Relaxed crystal structures

Sc3ZnN (Pm-3m), relaxed in r2SCAN:
{"group": "Pm-3m", "cell": {"a": 4.387}, "sites": [["Sc", "3c", 0, 0.5, 0.5], ["Zn", "1a", 0, 0, 0], ["N", "1b", 0.5, 0.5, 0.5]]}

Ba3InN (C2/m), relaxed in r2SCAN:
{"group": "C2/m", "cell": {"a": 13.477, "b": 7.943, "c": 6.81, "beta": 95.67}, "sites": [["Ba", "4i", 0.1538, 0, 0.2839], ["Ba", "8j", 0.079, 0.2292, 0.767], ["In", "4i", 0.3393, 0, 0.7486], ["N", "2a", 0, 0, 0], ["N", "2c", 0, 0, 0.5]]}

Ba3InN (P4/mbm), relaxed in r2SCAN:
{"group": "P4/mbm", "cell": {"a": 7.965, "c": 5.53}, "sites": [["Ba", "2a", 0, 0, 0], ["Ba", "4h", 0.2434, 0.7434, 0.5], ["In", "2d", 0, 0.5, 0], ["N", "2b", 0, 0, 0.5]]}

Ca3AsN (Pnma), relaxed in r2SCANh:
{"group": "Pnma", "cell": {"a": 6.699, "b": 9.502, "c": 6.701}, "sites": [["Ca", "4c", 0.0062, 0.25, 0.0396], ["Ca", "8d", 0.2186, 0.0204, 0.7186], ["As", "4c", 0.4834, 0.25, -0.0019], ["N", "4a", 0, 0, 0]]}

Nb3GaN (Cmcm), relaxed in r2SCAN:
{"group": "Cmcm", "cell": {"a": 3.293, "b": 10.571, "c": 8.339}, "sites": [["Nb", "4c", 0, 0.0465, 0.25], ["Nb", "8f", 0, 0.367, 0.0506], ["Ga", "4c", 0, 0.7438, 0.25], ["N", "4a", 0, 0, 0]]}

Hf3PtN (Cmcm), relaxed in r2SCAN:
{"group": "Cmcm", "cell": {"a": 3.313, "b": 11.316, "c": 8.791}, "sites": [["Hf", "4c", 0, 0.0522, 0.25], ["Hf", "8f", 0, 0.3699, 0.0548], ["Pt", "4c", 0, 0.749, 0.25], ["N", "4a", 0, 0, 0]]}

NaBa3N (P63/mmc), relaxed in r2SCAN:
{"group": "P6_3/mmc", "cell": {"a": 8.535, "c": 6.965}, "sites": [["Ba", "6h", 0.1418, 0.2836, 0.25], ["Na", "2d", "1/3", "2/3", 0.75], ["N", "2a", 0, 0, 0]]}
